Relaxed surfaces of CoMn2As3 (P63/mmc)

Miller indices refer to the conventional cell with roughly a = 3.7 Å, c = 16.1 Å. A slab's termination, or an adsorbate's site, needn't be the most stable one. Unless it was free, the lattice is the bulk crystal's, which may come from another functional.

A (10-13) slab (48 As, 16 Co and 32 Mn atoms, net moment 129.8 μB), relaxed in r2SCAN:
96
Lattice="7.4496 0 0 1.8624 18.9001 0 0 0 25.4701" pbc="T T F"
Mn 7.463 8.977 7.631
Mn 1.877 2.88 7.727
As 1.859 0.517 8.227
As 7.467 6.62 8.175
As 3.688 6.661 8.23
As 5.536 0.687 8.317
As 1.867 13.445 8.437
As 5.589 13.4 8.467
Mn 9.189 17.83 8.452
Co 1.848 5.252 8.75
Co 5.586 5.301 8.739
As 5.489 9.912 8.7
As 1.941 9.975 8.729
As 3.922 16.02 8.656
As 7.279 16.02 8.65
Mn 3.756 11.699 8.753
Mn 7.413 11.657 8.823
Mn 5.641 17.824 8.753
As 7.355 3.739 8.861
As 3.781 3.842 8.922
Co 1.878 15.625 9.6
Mn 1.899 7.549 9.85
Mn 5.531 7.537 9.851
Mn 7.432 1.383 9.966
Mn 3.722 1.47 9.964
Co 3.743 13.967 9.994
Co 7.449 13.967 9.984
As 1.866 5.145 11.041
As 1.864 17.869 11.048
As 5.58 5.177 11.067
As 5.599 18.085 11.222
Co 7.442 3.679 11.348
Mn 5.594 10.044 11.328
Mn 1.848 10.052 11.348
As 3.726 11.894 11.28
As 7.448 11.902 11.287
Mn 3.857 16.22 11.26
Mn 7.345 16.203 11.291
Co 3.728 3.666 11.388
As 5.596 14.34 11.444
As 7.449 8.227 11.551
As 3.713 8.258 11.575
As 1.878 14.338 11.557
As 1.841 2.134 11.661
As 5.606 2.125 11.679
Mn 3.769 5.916 12.694
Mn 7.396 5.915 12.681
Co 1.863 12.267 12.734
Co 5.586 12.319 12.736
Mn 3.68 18.671 12.776
Mn 7.503 18.672 12.789
As 3.746 3.553 13.81
As 7.431 3.562 13.791
As 5.572 10.249 13.913
As 3.737 16.329 13.895
As 7.45 16.36 13.919
As 1.854 10.247 14.026
Co 1.859 2.021 14.082
Co 5.595 2.008 14.122
Mn 1.855 14.543 14.142
Mn 5.602 14.534 14.122
As 1.851 6.501 14.248
Mn 3.592 8.367 14.21
Mn 7.554 8.384 14.179
As 3.724 12.693 14.191
As 7.451 12.685 14.183
As 3.721 0.542 14.429
As 7.456 0.51 14.403
As 5.585 6.718 14.422
Mn 1.865 4.217 15.506
Mn 5.604 4.304 15.504
Co 3.706 10.62 15.476
Co 7.45 10.619 15.486
Mn 1.919 17.05 15.619
Mn 5.551 17.037 15.62
Co 5.571 8.962 15.87
As 1.806 1.845 16.548
As 5.682 1.948 16.609
Mn 7.486 12.93 16.647
Co 3.739 0.435 16.72
Co 7.451 0.386 16.731
Mn 1.808 6.762 16.717
Mn 3.694 12.888 16.717
As 5.509 14.612 16.741
As 3.527 8.567 16.814
As 7.62 8.566 16.82
As 1.961 14.674 16.77
Mn 5.71 6.757 17.018
As 5.583 11.142 17.033
As 1.86 11.187 17.003
As 7.501 5 17.153
As 3.729 5.17 17.243
As 3.761 17.926 17.24
As 7.432 17.967 17.296
Mn 3.711 2.807 17.743
Mn 7.437 15.61 17.839

A (10-11) slab (24 As, 8 Co and 16 Mn atoms, net moment 64.1 μB), relaxed in r2SCAN with the first 17 atoms held:
48
Lattice="3.7248 0 0 1.8624 16.552 0 0 0 27.463" pbc="T T F"
Mn 3.725 4.153 11.643
As 3.725 16.191 11.842
Co 3.725 6.704 12.15
As 1.862 13.77 12.457
Mn 3.725 9.256 12.657
As 1.862 5.389 12.984
Mn 3.725 12.114 13.224
As 3.725 2.304 13.468
Co 3.725 14.666 13.731
As 1.862 10.476 13.995
Mn 1.862 0.666 14.238
As 3.725 7.391 14.478
Mn 1.862 3.524 14.806
As 1.862 15.562 15.006
Co 1.862 6.076 15.313
As 3.725 13.141 15.621
Mn 1.862 8.627 15.82
As 3.725 3.762 7.131
Mn 1.862 2.139 7.724
As 3.725 0.425 8.149
As 3.725 8.576 8.218
Mn 1.862 4.764 8.569
Co 1.862 7.361 9.092
As 3.725 14.422 9.23
Co 1.862 0.278 9.536
Mn 1.862 9.811 9.514
As 3.725 6.031 9.783
Mn 1.862 12.826 10.107
As 1.862 2.781 10.243
Co 1.862 15.33 10.557
As 3.725 11.13 10.697
Mn 3.725 1.297 11.113
As 1.862 7.991 11.368
As 3.725 4.803 16.096
Mn 1.862 11.5 16.378
As 1.862 1.709 16.749
Co 1.862 14.043 16.906
As 3.725 9.882 17.051
Mn 3.725 0.044 17.279
As 1.862 6.789 17.71
Mn 3.725 2.992 17.969
As 3.725 15.095 18.11
Co 3.725 5.447 18.354
As 1.862 12.432 18.696
Mn 3.725 8.117 18.908
As 1.862 4.247 19.24
Mn 3.725 10.916 19.35
As 1.862 9.324 20.192

A (10-10) slab (24 As, 8 Co and 16 Mn atoms, net moment 65.2 μB), relaxed in r2SCAN:
48
Lattice="3.7248 0 0 0 16.2346 0 0 0 26.1078" pbc="T T F"
As 0 4.059 7.217
As 0 9.152 7.219
As 0 15.2 7.219
Mn 1.862 10.635 8.24
Mn 1.862 13.717 8.24
Mn 1.862 2.658 8.289
Mn 1.862 5.459 8.289
Co 1.862 8.148 8.321
Co 1.862 16.204 8.321
As 0 12.176 9.127
As 0 1.145 9.233
As 0 6.972 9.233
As 1.862 9.203 10.419
As 1.862 15.148 10.419
As 1.862 4.059 10.456
Mn 0 10.724 11.378
Mn 0 13.627 11.378
Co 0 0.01 11.451
Mn 0 2.598 11.476
Mn 0 5.519 11.476
Co 0 8.107 11.451
As 1.862 1.135 12.524
As 1.862 6.982 12.524
As 1.862 12.176 12.455
As 0 9.253 13.584
As 0 15.099 13.584
As 0 4.059 13.652
Mn 1.862 10.715 14.632
Mn 1.862 13.636 14.632
Mn 1.862 2.607 14.73
Mn 1.862 5.51 14.73
Co 1.862 8.127 14.657
Co 1.862 16.225 14.657
As 0 1.086 15.688
As 0 7.031 15.688
As 0 12.176 15.652
As 1.862 9.262 16.875
As 1.862 15.09 16.875
As 1.862 4.059 16.981
Co 0 0.031 17.787
Co 0 8.086 17.787
Mn 0 10.775 17.819
Mn 0 13.577 17.819
Mn 0 2.518 17.868
Mn 0 5.599 17.868
As 1.862 1.035 18.888
As 1.862 7.083 18.888
As 1.862 12.176 18.891

A (10-12) slab (24 As, 8 Co and 16 Mn atoms, net moment 64.5 μB), relaxed in r2SCAN with the first 18 atoms held:
48
Lattice="3.7248 0 0 0 17.4695 0 0 0 26.3543" pbc="T T F"
As 1.862 15.737 11.054
As 0 13.245 11.22
Mn 0 2.743 11.675
Mn 1.862 11.478 11.675
As 1.862 6.606 12.053
As 0 9.727 12.136
Co 0 5.161 12.636
Co 1.862 13.896 12.636
As 0 0.595 13.135
As 1.862 3.716 13.219
Mn 0 7.579 13.597
Mn 1.862 16.313 13.597
As 0 14.546 14.051
As 1.862 12.054 14.218
Mn 1.862 1.552 14.673
Mn 0 10.287 14.673
As 0 5.414 15.051
As 1.862 8.536 15.134
As 0 2.841 7.21
Mn 1.862 1.133 7.777
Mn 0 9.756 7.91
As 1.862 14.305 8.237
As 0 17.005 8.162
Mn 1.862 3.793 8.692
Mn 0 12.701 8.781
As 0 7.575 8.966
As 1.862 10.965 8.986
Co 0 15.1 9.632
Co 1.862 6.326 9.69
As 0 4.839 10.149
As 1.862 1.736 10.23
Mn 1.862 8.749 10.544
Mn 0 0.027 10.614
Co 1.862 3.977 15.576
Co 0 12.715 15.629
As 0 2.636 16.164
As 1.862 16.87 16.263
Co 1.862 11.117 16.389
Mn 0 15.11 16.521
Mn 1.862 6.351 16.634
As 1.862 13.4 17.095
Mn 0 0.499 17.658
Mn 1.862 8.888 17.695
As 0 10.606 17.655
As 1.862 4.209 18.044
As 0 7.234 18.14
Co 0 2.833 18.428
As 1.862 1.469 19.119

A (10-16) slab (36 As, 12 Co and 24 Mn atoms, net moment 97.7 μB), relaxed in r2SCAN with the first 24 atoms held:
72
Lattice="3.7248 0 0 0 25.2619 0 0 0 25.682" pbc="T T F"
As 1.862 20.22 11.286
As 1.862 11.944 11.459
As 1.862 3.668 11.632
Mn 1.862 9.36 11.725
Mn 0 21.991 11.725
Co 0 5.217 11.804
Co 1.862 17.848 11.804
Mn 1.862 1.073 11.884
Mn 0 13.704 11.884
As 1.862 6.765 11.977
As 1.862 23.751 12.15
As 1.862 15.475 12.323
As 0 17.748 13.359
As 0 9.473 13.532
As 0 1.197 13.705
Mn 0 6.888 13.798
Mn 1.862 19.519 13.798
Co 1.862 2.745 13.878
Co 0 15.376 13.878
Mn 1.862 11.233 13.957
Mn 0 23.864 13.957
As 0 4.293 14.05
As 0 21.28 14.223
As 0 13.004 14.396
As 1.862 25.126 7.224
As 1.862 16.789 7.305
As 1.862 8.531 7.431
Mn 0 1.525 7.647
As 1.862 11.674 7.741
Mn 1.862 14.234 7.695
Mn 1.862 5.996 7.825
Co 0 10.079 7.781
Mn 0 18.458 7.816
Co 1.862 22.79 7.829
As 1.862 3.409 7.886
As 1.862 20.349 8.056
As 0 22.64 9.212
As 0 14.44 9.416
As 0 6.164 9.563
Mn 0 11.819 9.605
Co 0 20.289 9.745
Mn 1.862 24.471 9.671
Mn 0 3.536 9.751
Co 1.862 7.713 9.794
Mn 1.862 16.232 9.791
As 0 9.188 9.883
As 0 0.949 10.129
As 0 17.945 10.307
As 1.862 15.278 15.375
As 1.862 7.013 15.553
As 1.862 24.036 15.799
Co 0 0.249 15.888
Mn 1.862 4.426 15.931
Co 1.862 12.934 15.937
Mn 0 16.991 15.891
Mn 0 8.753 16.011
As 1.862 1.798 16.119
Mn 1.862 21.405 16.077
As 1.862 18.784 16.266
As 1.862 10.583 16.47
As 0 12.875 17.626
As 0 4.553 17.796
Mn 0 1.966 17.857
Co 0 10.433 17.853
Mn 1.862 14.766 17.866
As 0 21.55 17.941
Co 1.862 23.144 17.901
Mn 1.862 6.437 18.035
Mn 0 18.99 17.987
As 0 24.693 18.251
As 0 16.435 18.377
As 0 8.098 18.458

A (20-21) slab (42 As, 14 Co and 28 Mn atoms, net moment 113.7 μB), relaxed in r2SCAN with the first 35 atoms held:
84
Lattice="3.7248 0 0 1.8624 32.6291 0 0 0 26.8524" pbc="T T F"
As 1.862 0.378 11.108
Mn 3.725 12.928 11.274
As 1.862 24.823 11.375
Co 3.725 15.517 11.531
As 1.862 6.212 11.687
Mn 3.725 18.106 11.789
As 1.862 30.657 11.955
Mn 3.725 21.006 12.077
As 1.862 11.372 12.2
Co 3.725 23.595 12.334
As 3.725 3.188 12.468
Mn 3.725 26.184 12.591
As 1.862 16.533 12.713
Mn 3.725 29.084 12.879
As 3.725 8.349 12.98
Co 3.725 31.672 13.136
As 1.862 22.367 13.292
Mn 1.862 1.632 13.394
As 3.725 14.183 13.56
Mn 1.862 4.532 13.682
As 1.862 27.527 13.805
Co 1.862 7.121 13.939
As 3.725 19.343 14.073
Mn 1.862 9.71 14.196
As 3.725 0.059 14.318
Mn 1.862 12.61 14.484
As 3.725 24.504 14.585
Co 1.862 15.198 14.741
As 3.725 5.893 14.897
Mn 1.862 17.787 14.999
As 3.725 30.338 15.165
Mn 1.862 20.687 15.287
As 3.725 11.053 15.41
Co 1.862 23.276 15.544
As 1.862 2.869 15.678
As 3.725 14.758 7.314
As 3.725 19.946 7.71
As 3.725 25.063 8.206
Mn 1.862 13.171 8.26
Co 1.862 15.703 8.449
Mn 1.862 18.43 8.627
As 3.725 31.053 8.825
Mn 1.862 21.25 8.91
As 3.725 11.706 9.037
Co 1.862 23.945 9.199
As 1.862 3.5 9.296
As 3.725 16.833 9.418
Mn 1.862 26.436 9.366
Mn 1.862 29.469 9.683
As 1.862 8.503 9.888
As 3.725 22.68 10
Co 1.862 31.948 10.009
Mn 3.725 1.981 10.218
As 1.862 14.51 10.446
Mn 3.725 4.822 10.482
As 3.725 27.852 10.452
Co 3.725 7.473 10.866
Mn 3.725 10.029 10.914
As 1.862 19.646 10.916
As 3.725 16.19 15.859
Mn 1.862 25.903 15.856
Mn 1.862 28.792 16.042
As 1.862 8.025 16.284
Co 1.862 31.42 16.282
As 3.725 22.059 16.443
Mn 3.725 1.275 16.559
As 1.862 13.842 16.849
Mn 3.725 4.251 16.85
Co 3.725 6.734 17.07
As 3.725 27.411 17.101
Mn 3.725 9.426 17.406
As 1.862 19.001 17.383
As 3.725 32.341 17.453
Mn 3.725 12.242 17.675
Co 3.725 14.938 17.852
As 1.862 24.1 17.857
As 1.862 5.604 18.038
Mn 3.725 17.398 18.153
Mn 3.725 20.412 18.45
As 1.862 10.734 18.608
Mn 3.725 25.549 18.644
Co 3.725 22.885 18.674
As 1.862 15.838 19.039
As 1.862 21.727 19.665
